Relaxed structures: Fm-3m TbN(100) on Pmc21 AlInN2(100) [wurtzite (11-20)]

5 cells of TbN(100) on 2 of AlInN2(100), with [031] along [01-1]; the film is strained by +4.9% and −2.3% in the plane and −0.4% along its normal. The learned potential PET-MAD placed the film on the substrate, for up to three pairs of terminations. DFT then relaxed up to 6 Å on each side of the interface, with the rest of the substrate held and the rest of the film rigid, and the same atoms of each slab alone.

The interface (24 Al, 24 In, 93 N and 45 Tb atoms), relaxed in r2SCAN+rVV10:
186
Lattice="5.3682 5.7621 0 -5.3682 5.7621 0 0 0 53.76" pbc="T T F"
N -0.557 1.071 7.041
N -3.243 4.695 7.043
N 2.125 4.695 7.043
N -0.557 6.833 7.041
In 0.07 4.851 7.08
In -2.613 6.677 7.083
In 2.756 6.677 7.083
In 0.07 10.613 7.08
Al -0.011 1.952 8.602
N 1.869 2.113 8.586
N -0.814 3.653 8.585
Al -2.695 3.813 8.602
Al 2.674 3.813 8.602
Al -0.011 7.714 8.602
N 1.869 7.875 8.586
N -0.813 9.415 8.585
N -0.51 1.095 10.269
N -3.193 4.669 10.27
N 2.176 4.669 10.27
In -0.009 4.753 10.266
In -2.694 6.772 10.265
In 2.675 6.772 10.265
N -0.51 6.857 10.269
In -0.009 10.515 10.266
Al 0.011 1.957 11.901
N 1.888 2.109 11.901
N -0.796 3.653 11.901
Al -2.673 3.805 11.901
Al 2.695 3.805 11.901
Al 0.011 7.719 11.901
N 1.888 7.871 11.901
N -0.796 9.415 11.901
N -0.499 1.093 13.545
N -3.183 4.669 13.545
In 0.004 4.748 13.545
N 2.185 4.669 13.545
In -2.68 6.776 13.545
In 2.688 6.776 13.545
N -0.499 6.855 13.545
In 0.004 10.511 13.545
Al 0.011 1.957 15.189
N 1.888 2.109 15.189
N -0.796 3.653 15.189
Al -2.673 3.805 15.189
Al 2.695 3.805 15.189
Al 0.011 7.719 15.189
N 1.888 7.871 15.189
N -0.796 9.415 15.189
N -0.499 1.093 16.833
N -3.183 4.669 16.833
In 0.004 4.748 16.833
N 2.185 4.669 16.833
In -2.68 6.776 16.833
In 2.688 6.776 16.833
N -0.499 6.855 16.833
In 0.004 10.511 16.833
Al 0.011 1.957 18.477
N 1.888 2.109 18.477
N -0.796 3.653 18.477
Al -2.673 3.805 18.477
Al 2.695 3.805 18.477
Al 0.011 7.719 18.477
N 1.888 7.871 18.477
N -0.796 9.415 18.477
N -0.499 1.093 20.121
N -3.183 4.669 20.121
In 0.004 4.748 20.121
N 2.185 4.669 20.121
In -2.68 6.776 20.121
In 2.688 6.776 20.121
N -0.499 6.855 20.121
In 0.004 10.511 20.121
Al 0.01 1.963 21.678
Al -2.653 3.785 21.69
N 1.895 2.103 21.801
N -0.77 3.679 21.787
Al 2.694 3.809 21.802
Al 0.032 7.729 21.806
N 1.92 7.836 21.813
N -0.792 9.411 21.774
N -0.576 0.98 23.192
N -3.167 4.716 23.268
In -2.58 6.779 23.449
N 2.14 4.62 23.506
In 0.014 4.844 23.477
In 0 10.468 23.461
In 2.615 6.713 23.564
N -0.444 6.953 23.561
Al 0.194 1.999 24.453
Al -2.46 3.602 24.528
N -0.719 3.46 24.943
N -3.507 7.677 25.13
N 1.867 8.046 25.113
N -0.939 9.635 25.125
Al 2.583 3.651 25.215
Al 0.05 8.106 25.299
N 2.165 3.87 27.132
Tb -0.012 2.68 27.3
Tb 4.416 4.902 27.288
Tb -2.223 6.861 27.278
N -0.051 7.973 27.263
Tb -3.17 3.565 27.447
Tb 1.169 5.974 27.375
N -1.105 4.798 27.519
N -4.157 5.637 27.513
N 3.454 7.019 27.512
N 0.071 2.529 29.736
Tb 2.217 3.617 29.719
N 1.129 5.917 29.713
N -2.155 7.106 29.721
Tb -0.01 8.222 29.721
N -3.186 3.528 29.771
N 4.35 4.693 29.771
Tb -1.016 4.766 29.793
Tb -4.276 5.932 29.763
Tb 3.275 7.09 29.775
Tb 0.041 2.456 32.194
Tb -3.18 3.609 32.194
N 2.188 3.609 32.194
N -1.033 4.761 32.194
Tb 4.335 4.761 32.194
N -4.254 5.914 32.194
Tb 1.114 5.914 32.194
Tb -2.107 7.066 32.194
N 3.262 7.066 32.194
N 0.041 8.219 32.194
N 0.041 2.456 34.642
N -3.18 3.609 34.642
Tb 2.188 3.609 34.642
Tb -1.033 4.761 34.642
N 4.335 4.761 34.642
Tb -4.254 5.914 34.642
N 1.114 5.914 34.642
N -2.107 7.066 34.642
Tb 3.262 7.066 34.642
Tb 0.041 8.219 34.642
Tb 0.041 2.456 37.09
Tb -3.18 3.609 37.09
N 2.188 3.609 37.09
N -1.033 4.761 37.09
Tb 4.335 4.761 37.09
N -4.254 5.914 37.09
Tb 1.114 5.914 37.09
Tb -2.107 7.066 37.09
N 3.262 7.066 37.09
N 0.041 8.219 37.09
N 0.041 2.456 39.539
N -3.18 3.609 39.539
Tb 2.188 3.609 39.539
Tb -1.033 4.761 39.539
N 4.335 4.761 39.539
Tb -4.254 5.914 39.539
N 1.114 5.914 39.539
N -2.107 7.066 39.539
Tb 3.262 7.066 39.539
Tb 0.041 8.219 39.539
Tb 0.041 2.456 41.987
Tb -3.18 3.609 41.987
N 2.188 3.609 41.987
N -1.033 4.761 41.987
Tb 4.335 4.761 41.987
N -4.254 5.914 41.987
Tb 1.114 5.914 41.987
Tb -2.107 7.066 41.987
N 3.262 7.066 41.987
N 0.041 8.219 41.987
N 0.037 2.459 44.432
N -3.184 3.611 44.432
Tb 2.19 3.609 44.417
Tb -1.031 4.762 44.417
N 4.331 4.763 44.432
Tb -4.252 5.914 44.417
N 1.11 5.916 44.432
N -2.111 7.068 44.432
Tb 3.263 7.067 44.417
Tb 0.043 8.219 44.417
N 2.184 3.609 46.74
N -1.037 4.761 46.74
N -4.258 5.914 46.74
N 3.258 7.066 46.74
N 0.037 8.219 46.74
Tb 0.04 2.456 46.77
Tb -3.181 3.608 46.77
Tb 4.334 4.761 46.77
Tb 1.113 5.913 46.77
Tb -2.107 7.066 46.77

The strained slab of Fm-3m TbN(100) alone (45 N and 45 Tb atoms), relaxed in r2SCAN+rVV10:
90
Lattice="5.3682 5.7621 0 -5.3682 5.7621 0 0 0 33.6" pbc="T T F"
Tb 0.052 2.405 7.087
Tb -3.169 3.557 7.087
N 2.164 3.636 7.137
Tb 4.346 4.709 7.086
N -1.057 4.787 7.137
N -4.277 5.94 7.137
Tb 1.126 5.861 7.086
Tb -2.095 7.013 7.087
N 3.238 7.092 7.137
N 0.017 8.244 7.137
N 0.042 2.433 9.433
N -3.18 3.585 9.433
N 4.336 4.737 9.433
N 1.116 5.889 9.433
N -2.105 7.042 9.433
Tb 2.192 3.578 9.459
Tb -1.028 4.729 9.459
Tb -4.249 5.881 9.459
Tb 3.266 7.034 9.459
Tb 0.045 8.187 9.459
Tb 0.042 2.431 11.905
Tb -3.179 3.583 11.905
N 2.19 3.583 11.905
N -1.031 4.736 11.905
Tb 4.337 4.736 11.905
N -4.252 5.888 11.905
Tb 1.116 5.888 11.905
Tb -2.105 7.041 11.905
N 3.263 7.041 11.905
N 0.042 8.193 11.905
N 0.042 2.431 14.353
N -3.179 3.583 14.353
Tb 2.19 3.583 14.353
Tb -1.031 4.736 14.353
N 4.337 4.736 14.353
Tb -4.252 5.888 14.353
N 1.116 5.888 14.353
N -2.105 7.041 14.353
Tb 3.263 7.041 14.353
Tb 0.042 8.193 14.353
Tb 0.042 2.431 16.802
Tb -3.179 3.583 16.802
N 2.19 3.583 16.802
N -1.031 4.736 16.802
Tb 4.337 4.736 16.802
N -4.252 5.888 16.802
Tb 1.116 5.888 16.802
Tb -2.105 7.041 16.802
N 3.263 7.041 16.802
N 0.042 8.193 16.802
N 0.042 2.431 19.25
N -3.179 3.583 19.25
Tb 2.19 3.583 19.25
Tb -1.031 4.736 19.25
N 4.337 4.736 19.25
Tb -4.252 5.888 19.25
N 1.116 5.888 19.25
N -2.105 7.041 19.25
Tb 3.263 7.041 19.25
Tb 0.042 8.193 19.25
Tb 0.042 2.431 21.698
Tb -3.179 3.583 21.698
N 2.19 3.583 21.698
N -1.031 4.736 21.698
Tb 4.337 4.736 21.698
N -4.252 5.888 21.698
Tb 1.116 5.888 21.698
Tb -2.105 7.041 21.698
N 3.263 7.041 21.698
N 0.042 8.193 21.698
N 0.038 2.433 24.143
N -3.183 3.586 24.143
Tb 2.191 3.584 24.128
Tb -1.03 4.736 24.128
N 4.333 4.738 24.143
Tb -4.25 5.889 24.128
N 1.112 5.89 24.143
N -2.109 7.043 24.143
Tb 3.265 7.041 24.128
Tb 0.044 8.194 24.128
Tb 0.041 2.43 26.481
Tb -3.18 3.583 26.481
N 2.186 3.584 26.451
N -1.035 4.736 26.451
Tb 4.336 4.735 26.481
N -4.256 5.888 26.451
Tb 1.115 5.888 26.481
Tb -2.106 7.04 26.481
N 3.259 7.041 26.451
N 0.038 8.193 26.451

The interface (24 Al, 24 In, 93 N and 45 Tb atoms), relaxed in r2SCAN+rVV10:
186
Lattice="5.3682 5.7621 0 -5.3682 5.7621 0 0 0 53.76" pbc="T T F"
N 1.823 2.096 6.954
N -0.86 3.668 6.952
N 1.823 7.858 6.954
N -0.86 9.431 6.952
Al 0.074 2.176 7.267
Al -2.609 3.588 7.267
Al 2.759 3.588 7.267
Al 0.074 7.938 7.267
In -0.026 4.79 8.539
In -2.71 6.738 8.538
In 2.658 6.738 8.538
In -0.026 10.552 8.539
N -0.536 1.093 8.66
N -3.219 4.671 8.661
N 2.15 4.671 8.661
N -0.536 6.856 8.66
N 1.902 2.084 10.248
N -0.781 3.679 10.247
N 1.902 7.846 10.248
N -0.781 9.441 10.247
Al 0.015 1.969 10.296
Al -2.668 3.794 10.296
Al 2.7 3.794 10.296
Al 0.015 7.731 10.296
N -0.499 1.093 11.909
N -3.183 4.669 11.909
In 0.004 4.748 11.909
N 2.185 4.669 11.909
In -2.68 6.776 11.909
In 2.688 6.776 11.909
N -0.499 6.855 11.909
In 0.004 10.511 11.909
Al 0.011 1.957 13.553
N 1.888 2.109 13.553
N -0.796 3.653 13.553
Al -2.673 3.805 13.553
Al 2.695 3.805 13.553
Al 0.011 7.719 13.553
N 1.888 7.871 13.553
N -0.796 9.415 13.553
N -0.499 1.093 15.197
N -3.183 4.669 15.197
In 0.004 4.748 15.197
N 2.185 4.669 15.197
In -2.68 6.776 15.197
In 2.688 6.776 15.197
N -0.499 6.855 15.197
In 0.004 10.511 15.197
Al 0.011 1.957 16.841
N 1.888 2.109 16.841
N -0.796 3.653 16.841
Al -2.673 3.805 16.841
Al 2.695 3.805 16.841
Al 0.011 7.719 16.841
N 1.888 7.871 16.841
N -0.796 9.415 16.841
N -0.499 1.093 18.485
N -3.183 4.669 18.485
In 0.004 4.748 18.485
N 2.185 4.669 18.485
In -2.68 6.776 18.485
In 2.688 6.776 18.485
N -0.499 6.855 18.485
In 0.004 10.511 18.485
Al 0.011 1.957 20.129
N 1.888 2.109 20.129
N -0.796 3.653 20.129
Al -2.673 3.805 20.129
Al 2.695 3.805 20.129
Al 0.011 7.719 20.129
N 1.888 7.871 20.129
N -0.796 9.415 20.129
N -0.547 1.106 21.737
N 2.187 4.694 21.736
N -3.202 4.637 21.767
In 0.019 4.722 21.769
In -2.672 6.737 21.774
In 2.643 6.806 21.791
N -0.486 6.855 21.783
In -0.023 10.547 21.785
N 1.842 2.118 23.33
Al -0.004 1.911 23.391
N -0.782 3.617 23.43
Al -2.626 3.8 23.416
Al 2.604 3.804 23.384
Al -0.061 7.793 23.417
N -0.824 9.515 23.47
N 1.882 7.848 23.582
N -0.344 0.803 24.934
N 1.804 4.592 24.906
In -0.286 5.154 24.875
In 2.922 6.368 24.891
N -2.892 4.838 24.959
N -0.78 7.201 25.021
In -2.989 6.985 25.133
In 0.372 10.19 25.145
N -3.359 7.401 27.325
Tb -1.139 8.195 27.262
Tb -0.27 0.644 27.363
Tb 1.093 3.976 27.355
Tb -2.321 4.819 27.357
N 0.698 9.686 27.365
N -1.346 2.745 27.568
N 2.996 5.365 27.567
N -0.202 5.94 27.553
Tb 1.942 7.356 27.609
N 0.975 3.836 29.831
N -2.354 4.999 29.844
Tb 3.087 5.003 29.828
Tb -3.377 7.329 29.798
N 1.946 7.364 29.849
N -1.221 8.409 29.781
Tb 0.863 9.689 29.815
N -0.141 0.439 29.854
Tb -1.212 2.751 29.873
Tb -0.199 6.142 29.858
Tb -0.17 0.415 32.273
N -1.244 2.72 32.273
Tb 0.904 3.873 32.273
Tb -2.317 5.025 32.273
N 3.051 5.025 32.273
N -0.17 6.178 32.273
N -3.391 7.33 32.273
Tb 1.977 7.33 32.273
Tb -1.244 8.482 32.273
N 0.904 9.635 32.273
N -0.17 0.415 34.722
Tb -1.244 2.72 34.722
N 0.904 3.873 34.722
N -2.317 5.025 34.722
Tb 3.051 5.025 34.722
Tb -0.17 6.178 34.722
Tb -3.391 7.33 34.722
N 1.977 7.33 34.722
N -1.244 8.482 34.722
Tb 0.904 9.635 34.722
Tb -0.17 0.415 37.17
N -1.244 2.72 37.17
Tb 0.904 3.873 37.17
Tb -2.317 5.025 37.17
N 3.051 5.025 37.17
N -0.17 6.178 37.17
N -3.391 7.33 37.17
Tb 1.977 7.33 37.17
Tb -1.244 8.482 37.17
N 0.904 9.635 37.17
N -0.17 0.415 39.618
Tb -1.244 2.72 39.618
N 0.904 3.873 39.618
N -2.317 5.025 39.618
Tb 3.051 5.025 39.618
Tb -0.17 6.178 39.618
Tb -3.391 7.33 39.618
N 1.977 7.33 39.618
N -1.244 8.482 39.618
Tb 0.904 9.635 39.618
Tb -0.17 0.415 42.067
N -1.244 2.72 42.067
Tb 0.904 3.873 42.067
Tb -2.317 5.025 42.067
N 3.051 5.025 42.067
N -0.17 6.178 42.067
N -3.391 7.33 42.067
Tb 1.977 7.33 42.067
Tb -1.244 8.482 42.067
N 0.904 9.635 42.067
N -0.174 0.418 44.512
Tb -1.242 2.721 44.497
N 0.899 3.875 44.512
N -2.321 5.027 44.512
Tb 3.053 5.026 44.497
Tb -0.168 6.178 44.497
Tb -3.389 7.33 44.497
N 1.973 7.332 44.512
N -1.248 8.485 44.512
Tb 0.905 9.635 44.497
Tb -0.171 0.415 46.85
N -1.248 2.72 46.82
Tb 0.903 3.872 46.85
Tb -2.318 5.024 46.85
N 3.047 5.025 46.82
N -0.174 6.178 46.82
N -3.395 7.33 46.82
Tb 1.976 7.329 46.85
Tb -1.245 8.482 46.85
N 0.9 9.635 46.82
